Relaxed structures from a DFT study of the reaction H(g) + Cl* → HCl(g) (abstraction by a radical) at a surface Si atom on Cl-covered Si(001)-2×1, strained by +3.0% in its plane

They can include metastable forms and reference structures, such as a clean host or a free molecule. Learned potentials proposed many of the starting structures, and made any amorphous part.

A slab (Cl16H32Si112), relaxed in r2SCAN+rVV10 with the first 64 atoms held:
160
Lattice="15.836 0 0 0 15.836 0 0 0 25" pbc="T T F"
H 1.98 0.826 6
H 5.939 0.826 6
H 9.898 0.826 6
H 13.857 0.826 6
H 1.98 3.134 6
H 5.939 3.134 6
H 9.898 3.134 6
H 13.857 3.134 6
H 1.98 4.785 6
H 5.939 4.785 6
H 9.898 4.785 6
H 13.857 4.785 6
H 1.98 7.093 6
H 5.939 7.093 6
H 9.898 7.093 6
H 13.857 7.093 6
H 1.98 8.743 6
H 5.939 8.743 6
H 9.898 8.743 6
H 13.857 8.743 6
H 1.98 11.052 6
H 5.939 11.052 6
H 9.898 11.052 6
H 13.857 11.052 6
H 1.98 12.703 6
H 5.939 12.703 6
H 9.898 12.703 6
H 13.857 12.703 6
H 1.98 15.011 6
H 5.939 15.011 6
H 9.898 15.011 6
H 13.857 15.011 6
Si 1.98 1.98 6.942
Si 5.939 1.98 6.942
Si 9.898 1.98 6.942
Si 13.857 1.98 6.942
Si 1.98 5.939 6.942
Si 5.939 5.939 6.942
Si 9.898 5.939 6.942
Si 13.857 5.939 6.942
Si 1.98 9.898 6.942
Si 5.939 9.898 6.942
Si 9.898 9.898 6.942
Si 13.857 9.898 6.942
Si 1.98 13.857 6.942
Si 5.939 13.857 6.942
Si 9.898 13.857 6.942
Si 13.857 13.857 6.942
Si 0 1.98 8.273
Si 3.959 1.98 8.273
Si 7.918 1.98 8.273
Si 11.877 1.98 8.273
Si 0 5.939 8.273
Si 3.959 5.939 8.273
Si 7.918 5.939 8.273
Si 11.877 5.939 8.273
Si 0 9.898 8.273
Si 3.959 9.898 8.273
Si 7.918 9.898 8.273
Si 11.877 9.898 8.273
Si 0 13.857 8.273
Si 3.959 13.857 8.273
Si 7.918 13.857 8.273
Si 11.877 13.857 8.273
Si 3.991 0 9.6
Si 7.886 0 9.6
Si 11.909 0 9.6
Si 15.804 0 9.6
Si 3.991 3.959 9.601
Si 7.886 3.959 9.601
Si 11.909 3.959 9.6
Si 15.804 3.959 9.6
Si 3.991 7.918 9.6
Si 7.886 7.918 9.6
Si 11.909 7.918 9.6
Si 15.804 7.918 9.6
Si 3.991 11.877 9.6
Si 7.886 11.877 9.601
Si 11.909 11.877 9.6
Si 15.804 11.877 9.6
Si 1.98 0 10.838
Si 9.897 0 10.838
Si 1.98 3.959 10.838
Si 9.897 3.959 10.838
Si 1.98 7.918 10.838
Si 9.898 7.918 10.838
Si 1.98 11.877 10.838
Si 9.897 11.877 10.838
Si 5.938 0 11.017
Si 13.857 0 11.016
Si 5.938 3.959 11.017
Si 13.856 3.959 11.016
Si 5.939 7.918 11.016
Si 13.857 7.918 11.016
Si 5.938 11.877 11.017
Si 13.856 11.877 11.016
Si 1.98 1.979 12.123
Si 9.897 1.979 12.123
Si 1.979 5.938 12.123
Si 9.898 5.939 12.124
Si 1.98 9.897 12.123
Si 9.898 9.898 12.124
Si 1.98 13.856 12.123
Si 9.897 13.857 12.123
Si 5.938 1.979 12.392
Si 13.856 1.98 12.391
Si 5.939 5.939 12.391
Si 13.857 5.939 12.391
Si 5.939 9.898 12.391
Si 13.857 9.897 12.391
Si 5.938 13.857 12.392
Si 13.857 13.856 12.391
Si 0.114 1.98 13.595
Si 3.843 1.979 13.597
Si 8.033 1.979 13.595
Si 11.762 1.979 13.595
Si 0.115 5.938 13.596
Si 3.844 5.939 13.594
Si 8.033 5.939 13.596
Si 11.762 5.939 13.596
Si 0.115 9.897 13.595
Si 3.844 9.897 13.595
Si 8.033 9.898 13.596
Si 11.763 9.897 13.595
Si 0.115 13.856 13.594
Si 3.843 13.857 13.598
Si 8.033 13.856 13.596
Si 11.762 13.857 13.595
Si 0.753 0 14.768
Si 3.195 0 14.772
Si 8.678 0 14.768
Si 11.119 0 14.767
Si 0.759 3.959 14.768
Si 3.2 3.96 14.767
Si 8.677 3.959 14.767
Si 11.118 3.959 14.767
Si 0.759 7.918 14.767
Si 3.2 7.918 14.767
Si 8.677 7.918 14.768
Si 11.118 7.918 14.768
Si 0.758 11.876 14.767
Si 3.199 11.876 14.767
Si 8.679 11.877 14.768
Si 11.12 11.877 14.767
Cl 3.867 0.001 16.721
Cl 8.004 0.001 16.716
Cl 11.796 -0.001 16.715
Cl 0.088 3.958 16.717
Cl 3.872 3.962 16.716
Cl 8.005 3.959 16.717
Cl 11.794 3.957 16.715
Cl 0.083 7.918 16.715
Cl 3.877 7.917 16.714
Cl 8.005 7.917 16.717
Cl 11.791 7.919 16.717
Cl 0.083 11.876 16.715
Cl 3.869 11.874 16.717
Cl 8.011 11.877 16.718
Cl 11.798 11.88 16.714
Cl 0.061 15.834 16.711

A slab (Cl15H32Si112, net moment 1 μB), relaxed in r2SCAN+rVV10 with the first 64 atoms held:
159
Lattice="15.836 0 0 0 15.836 0 0 0 25" pbc="T T F"
H 1.98 0.826 6
H 5.939 0.826 6
H 9.898 0.826 6
H 13.857 0.826 6
H 1.98 3.134 6
H 5.939 3.134 6
H 9.898 3.134 6
H 13.857 3.134 6
H 1.98 4.785 6
H 5.939 4.785 6
H 9.898 4.785 6
H 13.857 4.785 6
H 1.98 7.093 6
H 5.939 7.093 6
H 9.898 7.093 6
H 13.857 7.093 6
H 1.98 8.743 6
H 5.939 8.743 6
H 9.898 8.743 6
H 13.857 8.743 6
H 1.98 11.052 6
H 5.939 11.052 6
H 9.898 11.052 6
H 13.857 11.052 6
H 1.98 12.703 6
H 5.939 12.703 6
H 9.898 12.703 6
H 13.857 12.703 6
H 1.98 15.011 6
H 5.939 15.011 6
H 9.898 15.011 6
H 13.857 15.011 6
Si 1.98 1.98 6.942
Si 5.939 1.98 6.942
Si 9.898 1.98 6.942
Si 13.857 1.98 6.942
Si 1.98 5.939 6.942
Si 5.939 5.939 6.942
Si 9.898 5.939 6.942
Si 13.857 5.939 6.942
Si 1.98 9.898 6.942
Si 5.939 9.898 6.942
Si 9.898 9.898 6.942
Si 13.857 9.898 6.942
Si 1.98 13.857 6.942
Si 5.939 13.857 6.942
Si 9.898 13.857 6.942
Si 13.857 13.857 6.942
Si 0 1.98 8.273
Si 3.959 1.98 8.273
Si 7.918 1.98 8.273
Si 11.877 1.98 8.273
Si 0 5.939 8.273
Si 3.959 5.939 8.273
Si 7.918 5.939 8.273
Si 11.877 5.939 8.273
Si 0 9.898 8.273
Si 3.959 9.898 8.273
Si 7.918 9.898 8.273
Si 11.877 9.898 8.273
Si 0 13.857 8.273
Si 3.959 13.857 8.273
Si 7.918 13.857 8.273
Si 11.877 13.857 8.273
Si 3.991 0 9.601
Si 7.886 0 9.6
Si 11.908 0 9.601
Si 15.804 0 9.6
Si 3.991 3.959 9.601
Si 7.888 3.959 9.601
Si 11.91 3.958 9.6
Si 15.804 3.959 9.6
Si 3.99 7.918 9.6
Si 7.887 7.918 9.601
Si 11.906 7.918 9.602
Si 15.803 7.918 9.601
Si 3.991 11.877 9.601
Si 7.888 11.878 9.6
Si 11.91 11.877 9.6
Si 15.804 11.877 9.6
Si 1.979 0 10.838
Si 9.896 0 10.839
Si 1.979 3.958 10.838
Si 9.899 3.954 10.838
Si 1.978 7.918 10.838
Si 9.895 7.918 10.843
Si 1.979 11.878 10.838
Si 9.899 11.882 10.838
Si 5.938 0 11.016
Si 13.856 0 11.016
Si 5.94 3.958 11.016
Si 13.857 3.958 11.016
Si 5.939 7.918 11.015
Si 13.855 7.918 11.017
Si 5.94 11.878 11.017
Si 13.857 11.878 11.016
Si 1.978 1.979 12.124
Si 9.897 1.978 12.125
Si 1.977 5.938 12.123
Si 9.897 5.937 12.125
Si 1.977 9.898 12.123
Si 9.897 9.9 12.125
Si 1.978 13.857 12.125
Si 9.897 13.858 12.125
Si 5.938 1.979 12.392
Si 13.856 1.979 12.391
Si 5.936 5.939 12.39
Si 13.856 5.938 12.391
Si 5.936 9.897 12.39
Si 13.856 9.898 12.391
Si 5.938 13.857 12.392
Si 13.856 13.857 12.391
Si 0.114 1.979 13.596
Si 3.843 1.979 13.595
Si 8.031 1.978 13.598
Si 11.762 1.978 13.596
Si 0.113 5.938 13.597
Si 3.842 5.937 13.594
Si 8.028 5.935 13.596
Si 11.762 5.934 13.595
Si 0.114 9.897 13.596
Si 3.842 9.899 13.594
Si 8.028 9.9 13.596
Si 11.762 9.903 13.595
Si 0.113 13.857 13.596
Si 3.844 13.857 13.596
Si 8.032 13.858 13.598
Si 11.762 13.858 13.595
Si 8.711 7.918 14.7
Si 0.76 0 14.769
Si 3.201 0 14.768
Si 8.677 0 14.769
Si 11.117 0 14.769
Si 0.757 3.959 14.769
Si 3.198 3.958 14.768
Si 8.677 3.957 14.768
Si 11.118 3.956 14.768
Si 0.759 7.918 14.769
Si 3.2 7.918 14.764
Si 11.121 7.918 14.761
Si 0.757 11.877 14.769
Si 3.199 11.878 14.768
Si 8.677 11.879 14.767
Si 11.118 11.88 14.768
Cl 0.089 0 16.718
Cl 3.878 0 16.715
Cl 8.001 0 16.718
Cl 11.792 0 16.717
Cl 0.083 3.96 16.717
Cl 3.874 3.959 16.717
Cl 8.005 3.978 16.719
Cl 11.792 3.958 16.717
Cl 0.09 7.918 16.719
Cl 3.885 7.918 16.711
Cl 11.829 7.918 16.701
Cl 0.084 11.876 16.717
Cl 3.873 11.878 16.717
Cl 8.005 11.857 16.719
Cl 11.793 11.879 16.716
